Relaxed crystal structures

Rh3SbTe5 (P63/mmc), relaxed in r2SCAN+rVV10:
{"group": "P6_3/mmc", "cell": {"a": 4.164, "c": 32.155}, "sites": [["Rh", "2c", "1/3", "2/3", 0.25], ["Rh", "4f", "1/3", "2/3", 0.6298], ["Sb", "2d", "1/3", "2/3", 0.75], ["Te", "2a", 0, 0, 0], ["Te", "4e", 0, 0, 0.0902], ["Te", "4f", "1/3", "2/3", 0.1676]]}

Rh3SbTe5 (Cm), relaxed in r2SCAN+rVV10:
{"group": "Cm", "cell": {"a": 19.948, "b": 3.999, "c": 5.319, "beta": 88.68}, "sites": [["Rh", "2a", 0, 0, 0], ["Rh", "2a", 0.6581, 0, 0.491], ["Rh", "2a", 0.3402, 0, 0.5146], ["Sb", "2a", 0.1205, 0, 0.2112], ["Te", "2a", 0.5437, 0, 0.7173], ["Te", "2a", 0.4557, 0, 0.2869], ["Te", "2a", 0.2127, 0, 0.7564], ["Te", "2a", 0.7811, 0, 0.2679], ["Te", "2a", 0.8789, 0, 0.7944]]}

Rh3SbTe5 (P212121), relaxed in r2SCAN+rVV10:
{"group": "P2_12_12_1", "cell": {"a": 6.449, "b": 6.454, "c": 19.377}, "sites": [["Rh", "4a", -0.0016, 0.0024, -0.0001], ["Rh", "4a", -0.0025, -0.0006, 0.3332], ["Rh", "4a", 0.0018, -0.0028, 0.6664], ["Sb", "4a", 0.3716, 0.3706, 0.1234], ["Te", "4a", 0.6261, 0.6264, 0.2092], ["Te", "4a", 0.3696, 0.3668, 0.4555], ["Te", "4a", 0.6316, 0.6306, 0.544], ["Te", "4a", 0.3684, 0.3703, 0.7905], ["Te", "4a", 0.6313, 0.6316, 0.8766]]}

RhTe2 (C2/m), no spin, relaxed in r2SCAN+rVV10:
{"group": "C2/m", "cell": {"a": 20.007, "b": 4.003, "c": 5.332, "beta": 90.32}, "sites": [["Rh", "2a", 0, 0, 0], ["Rh", "4i", 0.3407, 0, 0.5074], ["Te", "4i", 0.1207, 0, 0.2085], ["Te", "4i", 0.2185, 0, 0.7418], ["Te", "4i", 0.4558, 0, 0.2823]]}

RhSbTe (Pmn21), no spin, relaxed in r2SCAN+rVV10:
{"group": "Pmn2_1", "cell": {"a": 4.014, "b": 5.322, "c": 6.425}, "sites": [["Rh", "2a", 0, 0.2525, 0], ["Sb", "2a", 0, 0.4717, 0.364], ["Te", "2a", 0, 0.0397, 0.6291]]}

Rh3SbTe5 (Pmn21), relaxed in r2SCAN+rVV10:
{"group": "Pmn2_1", "cell": {"a": 4.008, "b": 5.329, "c": 59.314}, "sites": [["Rh", "2a", 0, 0.7327, 0], ["Te", "2a", 0.5, 0.4521, 0.9865], ["Te", "2a", 0.5, 0.9855, 0.0195], ["Rh", "2a", 0.5, 0.7481, 0.061], ["Te", "2a", 0, 0.5018, 0.041], ["Te", "2a", 0, 0.0315, 0.0739], ["Rh", "2a", 0, 0.2402, 0.1151], ["Te", "2a", 0.5, 0.5207, 0.0997], ["Te", "2a", 0.5, 0.958, 0.1292], ["Rh", "2a", 0.5, 0.7429, 0.1687], ["Sb", "2a", 0, 0.4619, 0.1549], ["Te", "2a", 0, 0.0333, 0.1838], ["Rh", "2a", 0, 0.2585, 0.223], ["Te", "2a", 0.5, 0.5397, 0.2094], ["Te", "2a", 0.5, 0.0058, 0.2424], ["Rh", "2a", 0.5, 0.2438, 0.284], ["Te", "2a", 0, 0.4896, 0.2639], ["Te", "2a", 0, 0.9604, 0.2969], ["Rh", "2a", 0, 0.7525, 0.338], ["Te", "2a", 0.5, 0.4719, 0.3226], ["Te", "2a", 0.5, 0.0359, 0.3521], ["Rh", "2a", 0.5, 0.253, 0.3919], ["Sb", "2a", 0, 0.5323, 0.3779], ["Te", "2a", 0, 0.9637, 0.4064], ["Rh", "2a", 0, 0.7504, 0.4461], ["Sb", "2a", 0.5, 0.4718, 0.4317], ["Te", "2a", 0.5, 0.0424, 0.4608]]}

Rh3SbTe5 (Pnma), relaxed in r2SCAN+rVV10:
{"group": "Pnma", "cell": {"a": 32.98, "b": 4.032, "c": 6.425}, "sites": [["Rh", "4c", 0.0497, 0.25, 0.0922], ["Rh", "4c", 0.1301, 0.75, 0.5951], ["Rh", "4c", 0.2092, 0.25, 0.0999], ["Te", "4c", 0.9987, 0.25, 0.7738], ["Te", "4c", 0.0816, 0.25, 0.4705], ["Te", "4c", 0.0926, 0.75, 0.9572], ["Te", "4c", 0.1631, 0.75, 0.2295], ["Sb", "4c", 0.1737, 0.25, 0.7323], ["Te", "4c", 0.2443, 0.25, 0.4718]]}

Rh3SbTe5 (P2/m), relaxed in r2SCAN+rVV10:
{"group": "P2/m", "cell": {"a": 19.802, "b": 4.014, "c": 5.331, "beta": 89.76}, "sites": [["Rh", "1c", 0, 0, 0.5], ["Rh", "2n", 0.1765, 0.5, 0.52], ["Rh", "2m", 0.3381, 0, 0.0068], ["Rh", "1h", 0.5, 0.5, 0.5], ["Te", "2n", 0.0549, 0.5, 0.7531], ["Te", "2m", 0.12, 0, 0.2654], ["Te", "2m", 0.2166, 0, 0.8041], ["Te", "2n", 0.294, 0.5, 0.2973], ["Sb", "2n", 0.3796, 0.5, 0.7256], ["Te", "2m", 0.4566, 0, 0.221]]}

Rh3SbTe5 (Pmn21), relaxed in r2SCAN+rVV10:
{"group": "Pmn2_1", "cell": {"a": 12.192, "b": 5.394, "c": 6.442}, "sites": [["Rh", "2a", 0, 0.2485, 0], ["Rh", "4b", 0.3337, 0.2533, -0.002], ["Sb", "2a", 0, 0.4702, 0.3651], ["Te", "4b", 0.3347, 0.4728, 0.3645], ["Te", "2a", 0, 0.0325, 0.6267], ["Te", "4b", 0.3342, 0.0318, 0.6326]]}

Rh3SbTe5 (Pm), relaxed in r2SCAN+rVV10:
{"group": "Pm", "cell": {"a": 5.332, "b": 4.005, "c": 59.299, "beta": 90.18}, "sites": [["Rh", "1a", 0.743, 0, 0], ["Te", "1b", 0.4617, 0.5, 0.9865], ["Te", "1b", 0.9974, 0.5, 0.0194], ["Rh", "1b", 0.7624, 0.5, 0.0611], ["Te", "1a", 0.515, 0, 0.041], ["Te", "1a", 0.0456, 0, 0.0739], ["Rh", "1a", 0.2534, 0, 0.1148], ["Te", "1b", 0.5356, 0.5, 0.0997], ["Te", "1b", 0.9708, 0.5, 0.1296], ["Rh", "1b", 0.7461, 0.5, 0.1685], ["Te", "1a", 0.4621, 0, 0.1554], ["Te", "1a", 0.9953, 0, 0.1883], ["Rh", "1a", 0.7602, 0, 0.2297], ["Te", "1b", 0.5118, 0.5, 0.2097], ["Te", "1b", 0.0442, 0.5, 0.2426], ["Rh", "1b", 0.2517, 0.5, 0.2834], ["Te", "1a", 0.5342, 0, 0.2685], ["Te", "1a", 0.9691, 0, 0.2983], ["Rh", "1a", 0.7434, 0, 0.3372], ["Te", "1b", 0.4592, 0.5, 0.3242], ["Te", "1b", 0.9918, 0.5, 0.3571], ["Rh", "1b", 0.7564, 0.5, 0.3984], ["Te", "1a", 0.5082, 0, 0.3784], ["Te", "1a", 0.0406, 0, 0.4114], ["Rh", "1a", 0.2478, 0, 0.4522], ["Te", "1b", 0.5304, 0.5, 0.4372], ["Te", "1b", 0.9652, 0.5, 0.467], ["Rh", "1b", 0.7395, 0.5, 0.5059], ["Te", "1a", 0.4552, 0, 0.4929], ["Te", "1a", 0.9882, 0, 0.5259], ["Rh", "1a", 0.7512, 0, 0.5671], ["Te", "1b", 0.5041, 0.5, 0.5471], ["Te", "1b", 0.0356, 0.5, 0.5801], ["Rh", "1b", 0.2442, 0.5, 0.6213], ["Te", "1a", 0.5243, 0, 0.6059], ["Te", "1a", 0.9609, 0, 0.6353], ["Rh", "1a", 0.7455, 0, 0.6752], ["Sb", "1b", 0.4662, 0.5, 0.6611], ["Te", "1b", 0.0364, 0.5, 0.6896], ["Rh", "1b", 0.2521, 0.5, 0.7296], ["Sb", "1a", 0.5281, 0, 0.715], ["Te", "1a", 0.9607, 0, 0.7437], ["Rh", "1a", 0.7482, 0, 0.7838], ["Sb", "1b", 0.4717, 0.5, 0.7691], ["Te", "1b", 0.0411, 0.5, 0.7978], ["Rh", "1b", 0.2555, 0.5, 0.838], ["Sb", "1a", 0.5314, 0, 0.8233], ["Te", "1a", 0.9636, 0, 0.852], ["Rh", "1a", 0.7518, 0, 0.8922], ["Sb", "1b", 0.4747, 0.5, 0.8775], ["Te", "1b", 0.0439, 0.5, 0.9063], ["Rh", "1b", 0.2569, 0.5, 0.9462], ["Sb", "1a", 0.5346, 0, 0.9317], ["Te", "1a", 0.9647, 0, 0.9608]]}

RhTe2 (Pnma), no spin, relaxed in r2SCAN+rVV10:
{"group": "Pnma", "cell": {"a": 22.517, "b": 4.014, "c": 6.421}, "sites": [["Rh", "4c", 0.0741, 0.25, 0.0858], ["Rh", "4c", 0.193, 0.75, 0.5799], ["Te", "4c", 0.9961, 0.25, 0.7746], ["Te", "4c", 0.1209, 0.25, 0.4627], ["Te", "4c", 0.1368, 0.75, 0.9456], ["Te", "4c", 0.2406, 0.75, 0.2112]]}

Rh3SbTe5 (Pnma), relaxed in r2SCAN+rVV10:
{"group": "Pnma", "cell": {"a": 26.454, "b": 12.011, "c": 5.315}, "sites": [["Rh", "4c", 0.0683, 0.75, 0.0115], ["Rh", "8d", 0.0684, 0.083, 0.0085], ["Rh", "4c", 0.1902, 0.25, 0.4966], ["Rh", "8d", 0.1894, 0.5838, 0.4993], ["Te", "4c", 0.0249, 0.25, 0.7556], ["Te", "8d", 0.024, 0.5837, 0.7595], ["Te", "4c", 0.0993, 0.25, 0.2893], ["Te", "8d", 0.0977, 0.5828, 0.2931], ["Te", "4c", 0.155, 0.75, 0.7854], ["Te", "8d", 0.1567, 0.0821, 0.7868], ["Te", "4c", 0.2213, 0.75, 0.2172], ["Sb", "8d", 0.2215, 0.0823, 0.2189]]}

Rh3SbTe5 (Pnma), relaxed in r2SCAN+rVV10:
{"group": "Pnma", "cell": {"a": 39.296, "b": 4.018, "c": 5.352}, "sites": [["Rh", "4c", 0.0461, 0.25, 0.0022], ["Rh", "4c", 0.2092, 0.25, 0.991], ["Rh", "4c", 0.3727, 0.25, 0.988], ["Sb", "4c", 0.2685, 0.25, 0.7647], ["Te", "4c", 0.1043, 0.25, 0.7691], ["Te", "4c", 0.1487, 0.25, 0.2033], ["Te", "4c", 0.3117, 0.25, 0.1971], ["Te", "4c", 0.4343, 0.25, 0.7852], ["Te", "4c", 0.4843, 0.25, 0.2585]]}
